Relaxed structures from a DFT study of an O vacancy near the interface of amorphous HfO2 on amorphous Al2O3

They can include metastable forms and reference structures, such as a clean host or a free molecule. Learned potentials proposed many of the starting structures, and made any amorphous part.

A periodic cell (Al52Hf40O157), relaxed in HSE06:
249
Lattice="11 0 0 0 11 0 0 0 23.3476" pbc="T T T"
Al 3.304 7.164 0.022
O 0.753 4.526 0.165
Hf 0.035 6.562 0.241
Hf 1.188 9.512 0.341
Hf 4.696 2.269 0.44
O 2.413 0.176 0.533
O 9.68 3.064 0.489
O 3.75 5.458 0.538
O 7.14 7.276 0.565
Hf 8.158 1.846 0.775
Hf 4.518 9.987 0.989
O 10.052 8.236 1.146
Hf 8.067 8.949 1.069
O 1.74 7.623 1.164
O 4.418 7.821 1.335
O 8.578 10.991 1.451
O 7.447 4.99 1.558
O 0.993 1.948 1.697
O 6.318 9.812 1.805
Hf 5.333 5.8 1.864
O 4.403 1.119 2.006
O 5.052 3.737 1.953
O 10.167 5.637 2.003
Hf 0.072 3.781 2.153
O 0.854 9.884 2.34
O 7.046 1.758 2.59
O 3.407 9.922 2.644
Hf 2.349 0.722 2.76
O 1.62 4.425 3.076
Hf 2.882 7.986 3.071
Hf 10.643 8.37 3.148
O 8.446 9.04 3.154
Hf 8.423 5.268 3.297
O 3.887 6.265 3.322
Hf 7.393 10.896 3.36
O 9.535 3.492 3.521
O 6.599 6.462 3.481
Hf 5.298 2.625 3.667
O 1.152 7.219 3.702
O 3.486 1.826 4.135
O 9.409 6.963 4.173
O 7.092 3.965 4.324
O 8.972 0.574 4.47
O 1.271 0.85 4.454
O 4.523 4.226 4.612
Hf 2.617 5.139 4.627
Hf 7.464 7.929 4.728
O 6.364 9.747 4.713
O 3.23 8.522 4.947
Hf 8.394 2.517 5.049
O 10.753 9.166 4.983
O 6.464 1.558 5.143
Hf 10.767 0.114 5.49
O 1.906 3.505 5.585
Hf 5.723 5.55 5.648
O 7.747 6.045 5.753
O 5.763 7.579 5.854
O 1.334 6.051 6.047
Hf 4.648 9.276 6.016
O 4.182 0.258 6.084
Hf 2.631 1.621 6.101
O 10.066 5.092 6.14
Hf 10.53 7.181 6.08
O 10.283 2.079 6.183
O 8.568 8.607 6.221
O 3.817 5.861 6.467
O 1.41 0.02 6.832
O 8.113 3.176 6.908
O 4.349 2.805 7.001
Hf 0.642 4.127 7.028
Hf 5.652 1.232 7.192
O 0.916 8.206 7.314
O 9.901 10.624 7.411
O 7.729 0.819 7.511
O 6.281 5.001 7.522
Hf 8.432 5.114 7.484
Hf 7.928 9.831 7.587
Hf 2.551 6.956 7.654
O 5.887 10.108 7.676
O 1.605 2.421 7.839
O 3.707 8.689 7.832
O 9.59 6.933 7.855
Hf 9.425 1.799 8.086
O 10.074 3.804 8.422
O 1.516 5.33 8.402
Hf 0.644 9.937 8.367
Hf 4.884 4.027 8.623
O 3.878 0.779 8.672
O 6 2.353 8.927
O 4.132 5.889 9.314
O 10.996 0.807 9.372
O 8.388 9.233 9.377
Hf 4.286 9.916 9.42
O 8.387 5.481 9.534
Hf 2.222 1.648 9.615
O 3.192 3.504 9.685
O 2.127 10.333 9.741
O 2.235 7.303 9.919
Hf 9.427 7.329 9.868
O 10.995 8.678 9.919
O 8.878 2.18 9.996
O 5.791 8.453 10.019
Hf 2.205 5.231 10.29
O 5.854 10.938 10.426
Hf 9.59 4.057 10.525
O 0.79 3.81 10.57
O 5.624 3.98 10.79
Hf 5.594 1.889 10.874
Hf 4.544 7.132 10.875
O 10.514 6.051 11.02
Hf 7.249 9.599 11.075
O 3.634 8.947 11.229
Hf 10.196 0.847 11.299
O 3.713 1.492 11.252
Hf 1.522 8.881 11.349
O 8.372 7.863 11.498
O 1.285 1.454 11.581
O 8.251 0.269 11.765
O 8.251 4.434 12.046
O 3.21 5.953 12.012
O 6.145 6.489 12.025
O 10.169 2.704 12.111
Al 6.522 4.746 12.054
O 10.989 10.114 12.105
Al 0.87 3.18 12.23
Al 2.735 1.211 12.732
O 6.47 2.069 12.691
Al 10.745 6.267 12.774
O 1.116 7.441 12.828
Al 7.488 7.317 12.981
O 6.842 9.082 13.005
O 0.635 4.77 13.117
O 2.124 10.463 13.22
Al 8.12 1.323 13.323
O 2.23 2.904 13.366
O 9.071 6.329 13.569
Al 2.74 6.605 13.634
O 4.242 0.643 13.654
O 9.827 0.733 13.67
O 6.585 4.599 13.847
Al 0.334 10.664 13.873
Al 8.372 4.539 13.97
O 3.534 8.197 14
Al 5.627 1.537 14.185
O 8.63 2.804 14.285
Al 3.569 10.02 14.263
O 7.02 0.462 14.516
O 4.371 5.873 14.481
Al 1.509 4.08 14.684
O 6.754 7.306 14.747
Al 6.837 9.695 14.672
O 0.856 1.19 14.894
Al 10.215 2.111 14.908
Al 4.889 7.534 15.021
Al 5.39 4.619 15.121
O 1.947 5.829 15.079
O 10.813 9.627 15.213
O 5.174 9.498 15.29
O 5.23 2.809 15.36
O 10.824 3.801 15.355
O 8.228 9.17 15.634
O 8.425 5.2 15.799
O 3.061 10.797 15.784
Al 8.21 7.291 15.894
Al 2.186 1.333 16.038
O 2.394 3.181 15.986
O 9.981 7.081 16.228
O 9.629 1.207 16.31
Al 10.238 5.176 16.447
Al 9.33 10.412 16.359
Al 0.056 8.461 16.516
O 4.309 7.359 16.683
Al 2.256 6.247 16.817
O 5.847 4.901 16.867
Al 4.367 10.284 16.977
Al 5.513 2.391 17.117
O 1.622 7.917 17.159
O 5.3 0.721 17.286
O 7.246 2.853 17.337
Al 7.621 4.668 17.331
O 0.719 5.485 17.366
O 7.364 7.15 17.491
Al 8.498 1.649 17.551
O 10.402 9.751 17.64
O 8.017 10.967 17.606
O 2.461 1.546 17.755
Al 2.549 3.39 17.769
Al 5.619 7.604 17.811
O 9.582 4.386 17.95
O 3.185 5.176 17.893
O 5.55 9.328 18.019
O 3.002 10.068 18.209
O 4.405 3.152 18.327
Al 4.889 4.949 18.45
Al 2.134 8.664 18.682
Al 6.894 10.232 18.7
O 1.201 3.541 18.977
Al 0.151 5.031 19.049
O 9.122 2.05 19.113
O 7.599 5.115 19.076
Al 2.766 0.527 19.231
O 5.311 6.559 19.166
Al 8.011 6.962 19.276
Al 10.77 10.43 19.251
O 9.729 6.885 19.517
O 7.671 8.854 19.511
Al 8.808 3.829 19.582
O 0.986 0.648 19.66
O 0.698 8.999 19.671
O 1.116 6.257 19.967
O 3.058 7.926 19.953
O 6.714 0.414 20.09
Al 1.23 2.327 20.255
O 5.264 4.397 20.254
Al 3.833 3.107 20.379
Al 0.01 7.57 20.449
O 9.498 10.807 20.379
Al 8.271 1.281 20.508
O 10.239 4.24 20.555
O 3.764 10.705 20.566
O 7.783 3.022 20.817
Al 2.684 6.304 20.792
Al 5.703 6.069 20.953
O 7.243 6.978 20.99
O 2.932 4.508 21.149
Al 3.968 8.897 21.146
Al 7.244 8.712 21.209
Al 5.301 0.304 21.259
O 4.996 2.212 21.413
O 5.653 9.378 21.499
Al 6.324 3.476 21.587
O 4.312 6.953 21.712
O 0.554 2.442 21.912
Al 9.551 10.644 22.124
O 0.07 8.101 22.163
O 8.488 1.028 22.285
Al 10.392 3.878 22.345
O 6.388 5.082 22.361
O 1.933 6.359 22.437
O 8.383 9.334 22.418
O 9.441 5.545 22.724
O 3.128 8.977 22.783
Al 2.501 4.57 22.92
O 0.073 10.973 22.9
O 5.195 0.376 23.039
Al 1.344 1.565 23.31
O 6.603 2.719 23.256
O 2.834 2.808 23.258
Al 7.757 5.732 23.29

A periodic cell (Al52Hf40O157), relaxed in HSE06:
249
Lattice="11 0 0 0 11 0 0 0 23.3476" pbc="T T T"
Al 3.295 7.139 0.015
O 0.732 4.503 0.181
Hf 0.018 6.547 0.261
Hf 1.164 9.498 0.332
Hf 4.676 2.282 0.424
O 2.381 0.162 0.503
O 3.739 5.431 0.532
O 9.635 3.064 0.552
O 7.087 7.23 0.582
Hf 8.108 1.847 0.784
Hf 4.484 9.988 0.982
O 9.979 8.188 1.15
Hf 8.009 8.921 1.056
O 1.687 7.606 1.186
O 4.386 7.798 1.341
O 8.527 10.971 1.42
O 7.425 4.96 1.558
O 0.969 1.937 1.662
O 6.273 9.782 1.823
Hf 5.318 5.804 1.871
O 4.353 1.111 1.984
O 5.032 3.728 1.952
O 10.146 5.604 2.002
Hf 0.058 3.754 2.18
O 0.796 9.893 2.318
O 7.001 1.737 2.58
O 3.352 9.907 2.625
Hf 2.317 0.721 2.732
O 1.61 4.416 3.085
Hf 2.852 7.97 3.076
Hf 10.607 8.383 3.135
O 8.42 9.036 3.148
Hf 8.407 5.253 3.298
O 3.865 6.253 3.327
Hf 7.37 10.879 3.357
O 9.522 3.48 3.546
O 6.583 6.446 3.484
Hf 5.277 2.61 3.66
O 1.113 7.236 3.727
O 3.469 1.81 4.126
O 9.391 6.957 4.161
O 7.077 3.949 4.325
O 1.247 0.851 4.434
O 8.954 0.567 4.459
O 4.517 4.212 4.613
Hf 2.622 5.114 4.635
Hf 7.458 7.917 4.729
O 6.351 9.736 4.717
O 3.229 8.511 4.944
O 10.723 9.167 4.979
O 6.45 1.547 5.141
Hf 8.377 2.504 5.059
Hf 10.753 0.112 5.48
O 1.898 3.485 5.583
Hf 5.726 5.532 5.649
O 7.748 6.026 5.742
O 5.757 7.561 5.854
O 1.347 6.037 6.049
Hf 4.647 9.263 6.015
O 4.176 0.245 6.086
Hf 2.623 1.602 6.087
O 10.077 5.083 6.134
Hf 10.553 7.169 6.055
O 10.276 2.067 6.184
O 8.552 8.598 6.221
O 3.824 5.831 6.485
O 1.407 0.008 6.811
O 8.114 3.173 6.915
O 4.348 2.797 6.995
Hf 0.647 4.113 7.032
Hf 5.647 1.223 7.191
O 0.927 8.2 7.301
O 9.903 10.619 7.412
O 7.729 0.814 7.502
O 6.293 5.001 7.527
Hf 8.444 5.112 7.48
Hf 7.93 9.825 7.585
Hf 2.557 6.946 7.66
O 5.889 10.098 7.676
O 1.616 2.404 7.838
O 9.609 6.926 7.839
O 3.716 8.676 7.836
Hf 9.425 1.789 8.087
O 10.083 3.792 8.42
O 1.527 5.311 8.402
Hf 0.655 9.931 8.356
Hf 4.883 4.026 8.609
O 3.902 0.773 8.677
O 6.008 2.358 8.916
O 4.139 5.887 9.316
O 0.01 0.799 9.37
O 8.404 9.218 9.369
Hf 4.309 9.905 9.416
O 8.409 5.475 9.531
Hf 2.24 1.641 9.617
O 3.204 3.499 9.689
O 2.143 10.325 9.73
O 2.219 7.292 9.904
Hf 9.448 7.319 9.853
O 0.005 8.683 9.912
O 8.893 2.172 10.001
O 5.815 8.445 10.02
Hf 2.21 5.228 10.293
O 5.884 10.933 10.421
Hf 9.609 4.046 10.525
O 0.804 3.794 10.57
O 5.64 3.979 10.792
Hf 5.609 1.887 10.857
Hf 4.578 7.116 10.876
O 10.543 6.041 11.007
Hf 7.279 9.593 11.07
O 3.649 8.926 11.213
Hf 10.229 0.836 11.297
O 3.734 1.48 11.251
Hf 1.539 8.866 11.332
O 8.403 7.852 11.489
O 1.311 1.446 11.585
O 8.292 0.251 11.764
O 8.277 4.425 12.046
O 3.226 5.958 12.002
O 6.176 6.48 12.027
O 10.194 2.691 12.12
Al 6.547 4.733 12.055
O 0.026 10.111 12.112
Al 0.897 3.174 12.235
Al 2.762 1.207 12.739
O 6.513 2.061 12.666
Al 10.766 6.261 12.762
O 1.129 7.439 12.817
Al 7.523 7.309 12.974
O 6.887 9.076 13
O 0.667 4.771 13.113
Al 8.157 1.314 13.317
O 2.157 10.469 13.256
O 2.268 2.912 13.359
O 4.279 0.642 13.646
O 9.099 6.317 13.561
Al 2.755 6.608 13.624
O 9.847 0.722 13.691
O 6.612 4.585 13.849
Al 0.363 10.664 13.88
Al 8.397 4.535 13.974
O 3.543 8.194 13.991
Al 5.674 1.529 14.151
O 8.655 2.798 14.291
Al 3.614 10.023 14.287
O 7.049 0.452 14.507
O 4.408 5.855 14.457
Al 1.543 4.104 14.689
O 6.786 7.32 14.745
Al 6.849 9.687 14.666
O 0.889 1.209 14.865
Al 10.249 2.123 14.897
Al 4.898 7.527 15.004
Al 5.415 4.596 15.125
O 1.982 5.854 15.081
O 10.833 9.652 15.237
O 5.191 9.47 15.269
O 5.346 2.757 15.381
O 10.846 3.822 15.356
O 8.22 9.217 15.688
O 8.455 5.199 15.808
O 3.133 10.857 15.809
Al 8.211 7.342 15.912
Al 2.194 1.374 16.027
O 2.428 3.207 15.977
O 9.975 7.114 16.228
O 9.721 1.242 16.343
Al 10.256 5.212 16.428
Al 9.351 10.448 16.39
Al 0.073 8.475 16.533
O 4.246 7.294 16.655
O 5.879 4.941 16.845
Al 2.346 6.303 16.822
Al 5.644 2.333 17.129
Al 4.306 10.352 17.09
O 1.647 7.973 17.191
Al 7.615 4.75 17.337
O 0.741 5.564 17.325
O 5.482 0.639 17.434
O 7.361 2.888 17.455
O 7.335 7.157 17.478
Al 8.67 1.726 17.625
O 8.101 0.073 17.697
O 2.402 1.557 17.737
O 10.395 9.738 17.662
Al 2.582 3.36 17.792
Al 5.563 7.571 17.792
O 9.621 4.442 17.988
O 3.149 5.169 17.959
O 5.46 9.287 18.004
O 4.464 3.152 18.116
O 2.955 10.19 18.306
Al 4.867 4.892 18.434
Al 6.759 10.365 18.592
Al 2.118 8.75 18.719
O 1.129 3.52 18.933
Al 0.207 5.071 18.966
O 7.602 5.189 19.09
O 5.272 6.523 19.137
O 9.396 2.083 19.225
Al 2.665 0.728 19.347
Al 7.973 7.066 19.267
Al 10.718 10.421 19.272
O 7.573 8.947 19.436
O 0.83 0.75 19.636
Al 8.77 3.919 19.588
O 9.68 6.964 19.553
O 0.684 9.037 19.728
O 1.067 6.256 19.992
O 3.022 7.931 19.957
O 6.654 0.438 20.105
Al 0.305 2.423 20.067
O 5.201 4.354 20.223
O 9.435 10.787 20.401
Al 8.232 1.254 20.511
Al 3.695 3.04 20.46
Al 10.988 7.592 20.477
O 10.264 4.109 20.562
O 7.695 2.985 20.667
O 3.646 10.724 20.672
Al 2.662 6.29 20.791
Al 5.681 6.071 20.908
O 7.176 7.061 20.946
Al 7.176 8.797 21.14
O 2.876 4.499 21.164
Al 3.901 8.924 21.156
Al 5.224 0.317 21.278
O 4.937 2.227 21.497
Al 6.277 3.468 21.532
O 5.581 9.405 21.499
O 4.281 6.925 21.7
O 0.409 2.397 21.899
O 0.047 8.097 22.193
Al 9.493 10.646 22.155
O 8.479 1.074 22.277
O 6.428 5.078 22.272
Al 10.366 3.856 22.424
O 8.303 9.349 22.411
O 1.906 6.351 22.45
O 9.422 5.506 22.704
O 3.097 8.945 22.807
Al 2.47 4.556 22.92
O 0.035 10.947 22.895
O 5.216 0.382 23.068
O 6.596 2.75 23.231
O 2.791 2.78 23.218
Al 1.301 1.541 23.254
Al 7.737 5.701 23.293

A periodic cell (Al104Hf80O315, charge +2), relaxed in HSE06:
499
Lattice="11 11 0 -11 11 0 0 0 23.3476" pbc="T T T"
Al -3.174 5.69 0.008
O -4.332 13.764 0.023
Al -3.194 16.752 0.029
Al 3.283 18.13 0.093
O 0.786 4.472 0.152
O 0.77 15.516 0.154
Hf 0.078 6.521 0.255
Hf 1.184 9.484 0.296
Hf 0.04 17.534 0.272
Hf -6.296 13.323 0.43
Hf 4.701 13.293 0.44
Hf 1.14 20.474 0.351
O -1.325 3.063 0.543
O 3.779 5.382 0.467
O -8.624 11.114 0.505
O 2.395 11.159 0.482
O -1.3 14.079 0.52
O 3.777 16.43 0.53
O -3.876 7.208 0.617
O 7.174 7.281 0.629
Hf -2.796 12.841 0.836
Hf 8.141 12.869 0.816
Hf 4.522 9.961 0.924
Hf -2.967 8.918 1.031
Hf -6.532 10.052 0.969
O 1.752 7.563 1.107
O -0.985 8.189 1.113
Hf 8.069 8.968 1.069
O -0.926 19.251 1.142
O 1.758 18.598 1.159
O -6.591 7.829 1.348
O 4.425 7.773 1.286
O 8.59 11.009 1.429
O -2.396 10.961 1.454
O -3.526 4.929 1.582
O -3.546 15.985 1.607
O 1 1.929 1.651
O -4.699 9.853 1.708
O 1.006 12.939 1.677
O 6.314 9.828 1.776
Hf -5.655 5.813 1.897
Hf 5.324 5.796 1.866
O -6.615 12.086 1.925
O -0.811 5.605 1.987
O 4.375 12.14 1.988
O -5.964 14.728 1.979
O 5.064 14.747 1.963
O -0.824 16.632 2.006
Hf 0.088 3.747 2.177
Hf 0.075 14.768 2.166
O 0.87 9.821 2.304
O 0.843 20.876 2.342
O 3.417 9.904 2.573
O -3.949 12.736 2.626
O 7.014 12.748 2.581
O -7.607 9.929 2.651
Hf -8.671 11.718 2.745
Hf 2.351 11.705 2.734
Hf 2.866 7.981 3.03
O 1.635 4.396 3.079
Hf -0.378 8.351 3.123
O -2.6 8.996 3.118
O 1.629 15.426 3.068
Hf 2.879 18.998 3.094
O 8.434 9.051 3.153
Hf -0.375 19.379 3.164
Hf -2.569 5.239 3.327
O 3.861 6.252 3.288
Hf -3.606 10.86 3.34
O 3.882 17.27 3.328
Hf 7.37 10.894 3.374
Hf -2.587 16.255 3.353
O -1.454 3.47 3.542
O -4.403 6.432 3.492
O -1.468 14.473 3.528
O -4.433 17.446 3.506
O 1.141 7.205 3.656
Hf -5.692 13.63 3.697
Hf 5.283 13.617 3.67
O 1.141 18.229 3.691
O -7.5 12.803 4.108
O 3.476 12.811 4.128
O -1.6 6.944 4.165
O -1.6 17.967 4.172
O -3.902 3.949 4.34
O -3.914 14.945 4.341
O 1.261 11.825 4.423
O -9.743 11.867 4.438
O -2.049 11.539 4.473
O 8.963 11.569 4.467
Hf 2.613 5.145 4.629
O -6.482 15.229 4.622
O 4.521 15.22 4.616
Hf 2.616 16.131 4.63
Hf -3.551 7.914 4.728
Hf 7.451 7.926 4.727
O -4.663 9.729 4.676
O 6.34 9.736 4.699
O 3.233 8.525 4.898
O -7.786 8.519 4.968
O -0.265 9.15 4.952
O -0.253 20.171 4.992
O 6.461 12.535 5.13
Hf -2.614 13.485 5.06
Hf 8.386 13.503 5.071
O -4.549 12.56 5.184
Hf -0.236 11.096 5.476
Hf 10.761 11.119 5.489
O 1.909 3.501 5.58
O 1.899 14.496 5.578
Hf -5.286 5.54 5.668
Hf -5.284 16.554 5.656
O -3.251 17.026 5.735
O -3.262 6.039 5.763
O -5.248 7.573 5.852
O 5.769 7.582 5.877
O 1.308 6.051 6.03
Hf -6.354 9.278 6.019
Hf 4.629 9.265 6.007
O 1.329 17.05 6.04
O -0.953 5.079 6.141
Hf -0.5 7.172 6.076
O 4.177 11.25 6.079
O -6.822 11.258 6.09
Hf -8.369 12.617 6.089
Hf 2.624 12.61 6.09
O -0.935 16.088 6.14
Hf -0.476 18.176 6.083
O -0.723 2.079 6.196
O -2.442 8.607 6.208
O 8.557 8.604 6.215
O -0.729 13.054 6.173
O 3.801 5.88 6.451
O 3.808 16.859 6.465
O -9.591 11.017 6.818
O 1.407 11.011 6.814
O -2.903 3.164 6.927
O -2.883 14.167 6.913
Hf 0.628 4.106 7.017
O -6.658 13.805 7.008
O 4.351 13.797 7.01
Hf 0.644 15.124 7.03
Hf -5.349 12.231 7.205
Hf 5.639 12.218 7.203
O 0.889 8.205 7.297
O 0.908 19.203 7.313
O -1.099 10.613 7.405
O 9.896 10.622 7.407
O -4.727 4.994 7.538
Hf -2.578 5.105 7.497
O -3.27 11.814 7.537
O 7.721 11.808 7.512
O -4.722 16.003 7.527
Hf -2.569 16.102 7.486
Hf 2.515 6.955 7.643
Hf -3.07 9.827 7.589
Hf 7.922 9.821 7.59
Hf 2.546 17.96 7.648
O -5.11 10.1 7.667
O 5.88 10.092 7.677
O 1.609 2.405 7.835
O -7.292 8.687 7.838
O 3.688 8.679 7.82
O 1.604 13.41 7.833
O -1.43 6.926 7.857
O -1.422 17.929 7.851
Hf -1.588 1.796 8.098
Hf -1.568 12.793 8.09
O -0.935 3.801 8.43
O 1.54 5.287 8.376
Hf 0.643 9.936 8.356
O -0.924 14.798 8.422
O 1.517 16.33 8.398
Hf 0.64 20.938 8.357
Hf -6.123 15.024 8.624
Hf 4.886 15.01 8.647
O -7.107 11.776 8.68
O 3.88 11.756 8.661
O 5.996 13.331 8.947
O -4.997 13.366 8.935
O 4.135 5.886 9.326
O 4.138 16.878 9.328
O -0.012 0.804 9.372
O -2.622 9.229 9.38
O 8.401 9.236 9.38
Hf -6.707 9.91 9.424
Hf 4.296 9.892 9.408
O 0.003 11.8 9.371
O -2.624 5.475 9.548
O -2.606 16.471 9.54
Hf -8.764 12.638 9.607
Hf 2.236 12.638 9.607
O 3.193 3.492 9.703
O -8.873 10.333 9.735
O 2.131 10.319 9.737
O 3.18 14.503 9.685
Hf -1.591 7.333 9.867
O 2.16 7.283 9.871
O -0.029 8.694 9.909
Hf -1.568 18.324 9.863
O 2.231 18.303 9.911
O -0.003 19.681 9.914
O -2.125 2.184 10.013
O 5.817 8.438 10.02
O -5.205 8.452 10.03
O -2.105 13.175 10.009
Hf 2.202 5.237 10.277
Hf 2.199 16.233 10.287
O -5.132 10.942 10.421
O 5.856 10.918 10.433
Hf -1.419 4.066 10.537
Hf -1.406 15.052 10.533
O 0.765 3.84 10.576
O 0.78 14.818 10.572
O -5.378 14.982 10.816
O 5.63 14.96 10.813
Hf -6.449 7.124 10.877
Hf 4.597 7.103 10.881
Hf -5.403 12.892 10.876
Hf 5.624 12.869 10.897
O -0.518 6.068 11.036
O -0.48 17.054 11.02
Hf -3.747 9.608 11.081
Hf 7.267 9.599 11.076
O -7.367 8.942 11.227
O 3.633 8.895 11.194
O 3.734 12.492 11.239
Hf -0.797 0.851 11.292
Hf 1.518 8.865 11.308
Hf -0.786 11.848 11.301
O -7.274 12.461 11.264
Hf 1.525 19.879 11.328
O -2.635 7.866 11.508
O -2.614 18.859 11.496
O 1.29 1.468 11.575
O 1.304 12.462 11.575
O -2.732 11.265 11.781
O 8.262 11.273 11.776
O 3.205 5.977 11.996
O -4.861 6.472 12.047
O 3.207 16.964 12.011
O -0.831 2.695 12.137
O -2.745 4.445 12.083
Al -4.483 4.729 12.083
O 6.171 6.473 12.054
O 0.018 10.121 12.106
O -0.814 13.698 12.135
O -2.738 15.425 12.073
Al -4.468 15.724 12.084
O 0.001 21.126 12.106
Al 0.867 3.195 12.222
Al 0.888 14.185 12.229
Al -8.27 12.227 12.732
Al 2.759 12.222 12.724
O -4.525 13.062 12.701
O 6.5 13.078 12.721
Al -0.274 6.292 12.78
O 1.109 7.456 12.821
Al -0.252 17.271 12.771
O 1.111 18.455 12.829
Al -3.527 7.321 12.978
O -4.181 9.081 13.007
O 6.874 9.084 13.011
Al -3.484 18.318 12.981
O 0.612 4.791 13.116
O 0.66 15.785 13.111
O -8.861 10.465 13.241
O 2.158 10.484 13.235
O 2.249 2.951 13.334
Al -2.864 12.314 13.337
Al 8.137 12.317 13.341
O 2.258 13.921 13.358
O -1.947 6.355 13.615
Al 2.725 6.651 13.596
O 4.285 11.661 13.632
O -1.921 17.332 13.58
Al 2.71 17.622 13.613
O -6.792 11.693 13.723
O -1.164 11.719 13.699
O 9.82 11.712 13.72
O -4.419 4.567 13.885
Al -10.656 10.663 13.864
Al 0.364 10.668 13.871
O -4.412 15.561 13.881
Al -2.63 4.531 13.99
O -7.464 8.193 14.009
O 3.557 8.212 13.979
Al -2.619 15.529 13.99
Al -5.358 12.546 14.195
Al 5.663 12.535 14.209
O -2.357 2.8 14.32
Al -7.429 10.025 14.289
Al 3.612 10.04 14.253
O -2.359 13.793 14.31
O 4.39 5.86 14.476
O -3.981 11.457 14.529
O 7.041 11.456 14.546
O 4.374 16.83 14.492
Al 1.521 4.146 14.64
Al -4.171 9.689 14.672
Al 6.856 9.687 14.679
Al 1.531 15.107 14.674
O 0.9 1.233 14.813
O -4.26 7.309 14.755
O 6.773 7.328 14.752
Al -0.756 2.125 14.889
O 0.891 12.207 14.872
Al -0.753 13.118 14.902
O 1.959 5.888 15.049
Al -6.12 7.497 15.002
Al 4.898 7.528 14.994
Al -5.622 15.592 15.139
Al 5.378 15.572 15.148
O 1.953 16.863 15.076
O -0.16 9.642 15.221
O -0.153 20.664 15.246
O -5.84 9.519 15.3
O 5.188 9.495 15.288
O -0.153 14.819 15.348
O -0.149 3.813 15.358
O -5.756 13.764 15.438
O 5.306 13.748 15.472
O -2.76 9.171 15.618
O 8.237 9.21 15.685
O -2.554 5.186 15.837
O -7.935 10.82 15.846
O 3.148 10.872 15.772
O -2.558 16.205 15.813
O 2.46 3.269 15.917
Al -2.765 7.299 15.855
Al -8.762 12.424 15.914
Al -2.775 18.319 15.895
Al 2.213 12.368 16.015
O 2.431 14.21 15.971
O -0.997 7.06 16.241
O -1.006 18.098 16.219
Al -1.668 10.441 16.342
O -1.279 12.237 16.34
O -1.246 1.256 16.361
Al -0.722 5.187 16.439
Al 9.363 10.454 16.378
Al -0.732 16.201 16.435
Al 0.049 8.465 16.513
Al 0.073 19.466 16.526
O -6.731 7.312 16.666
O 4.254 7.313 16.654
Al 2.376 6.314 16.768
Al 2.321 17.288 16.804
O -5.166 15.879 16.891
O 5.844 15.875 16.897
Al -6.647 10.31 17.008
Al 4.354 10.331 17.009
O 1.603 7.91 17.167
Al -5.451 13.393 17.198
Al 5.615 13.373 17.242
O 1.655 18.968 17.195
O 0.829 5.413 17.312
Al -3.377 15.718 17.341
O 0.758 16.536 17.339
Al -3.403 4.793 17.369
O -3.726 13.888 17.39
O -3.642 7.138 17.455
O -2.991 11.064 17.533
O -5.625 11.693 17.465
O 5.446 11.674 17.482
O 7.359 13.912 17.54
O -3.661 18.153 17.46
O -0.673 9.697 17.638
O -8.599 12.651 17.634
Al -2.423 12.717 17.554
Al 8.68 12.741 17.625
Al 2.488 3.494 17.709
O 8.11 11.089 17.686
O 2.523 12.545 17.725
O -0.606 20.722 17.661
Al -5.396 7.601 17.768
Al 5.592 7.607 17.774
Al 2.564 14.375 17.759
O 3.203 5.2 17.918
O 3.185 16.161 17.905
O -1.328 4.441 18.02
O -5.502 9.312 17.958
O 5.505 9.314 17.966
O -1.353 15.419 17.962
O 2.952 10.074 18.178
O -7.971 10.119 18.396
O 4.428 14.144 18.402
O -6.631 14.153 18.408
Al 4.908 4.982 18.47
Al -4.261 10.447 18.546
Al 4.872 15.966 18.451
Al 6.783 10.371 18.594
Al 2.107 8.67 18.683
Al 2.128 19.672 18.743
O 1.201 14.525 18.928
O 1.228 3.454 19.026
Al 0.259 5.008 18.979
Al -8.492 11.659 19.027
Al 0.204 16.011 18.991
O -3.363 5.252 19.119
O -5.711 6.577 19.134
O 5.308 6.597 19.147
O -1.845 13.103 19.143
O -3.34 16.183 19.07
O -1.556 2.084 19.225
Al -0.332 10.379 19.243
Al 2.666 11.504 19.234
Al -3.006 18.064 19.244
Al -2.992 7.162 19.251
Al -0.307 21.377 19.269
O 7.584 8.958 19.433
O -3.386 9.052 19.354
O 0.839 11.642 19.519
O -1.305 18.055 19.517
Al -2.209 3.967 19.594
O -1.312 7.001 19.573
O -10.181 11.744 19.557
Al -2.148 14.899 19.593
O 0.685 9.008 19.687
O 0.726 20.047 19.75
O 1.099 6.231 19.945
O 3.041 7.894 19.921
O 1.081 17.269 19.946
O -4.325 11.583 20.05
O 3.052 18.867 19.979
Al 0.207 2.394 20.054
O 6.697 11.437 20.099
O -7.353 12.219 20.228
Al 0.991 13.302 20.191
O -5.603 15.447 20.217
O 5.326 15.438 20.244
O 2.741 12.976 20.278
Al -6.922 14.123 20.323
O -1.57 10.818 20.399
O 9.464 10.81 20.418
Al 3.963 14.193 20.377
O -0.697 4.109 20.549
Al 0.026 7.57 20.472
O 3.768 10.634 20.51
Al -2.722 12.343 20.528
Al 8.253 12.26 20.518
O -0.681 15.251 20.543
Al -0.004 18.586 20.48
Al 2.714 6.247 20.724
O 7.761 13.996 20.66
Al 2.635 17.232 20.766
Al -5.181 6.082 20.896
Al 5.755 6.113 20.939
O -3.856 7.239 20.901
O -3.104 14.113 20.893
O -3.755 18.066 20.945
O 2.984 4.401 21.023
Al -3.89 8.983 21.021
Al 7.228 8.802 21.145
Al 3.964 8.874 21.114
O -5.608 9.621 21.066
Al -5.827 11.589 21.121
O 2.96 15.501 21.117
Al -6.948 8.537 21.243
Al 5.26 11.307 21.246
O 5.06 13.245 21.398
O 5.63 9.387 21.548
O -5.872 13.446 21.577
Al 6.39 14.475 21.583
O -6.585 6.88 21.744
O 4.316 6.923 21.665
Al -4.52 14.573 21.724
O 0.424 2.361 21.864
O 0.487 13.407 21.909
Al -1.525 10.658 22.147
O -4.399 5.109 22.233
O 0.101 8.062 22.18
Al 9.505 10.68 22.177
O 0.092 19.076 22.193
O -2.534 12.075 22.309
O 8.482 12.096 22.287
Al -0.59 3.846 22.423
O 1.961 6.266 22.366
O -2.811 9.417 22.376
O 8.353 9.363 22.411
Al -0.61 14.87 22.353
O -4.556 16.178 22.399
O 1.97 17.341 22.423
O -1.52 5.496 22.694
O -7.838 8.939 22.74
O 3.119 8.935 22.749
O -1.547 16.538 22.726
Al 2.522 4.501 22.829
O 0.026 10.914 22.883
O -10.945 10.952 22.896
O -5.973 11.396 22.887
Al 2.516 15.554 22.908
O 5.172 11.411 23.023
O -8.186 13.735 23.163
O 2.838 13.801 23.229
Al 1.317 1.518 23.253
Al 3.315 7.105 23.319
Al 1.358 12.567 23.284
O 6.618 13.767 23.25
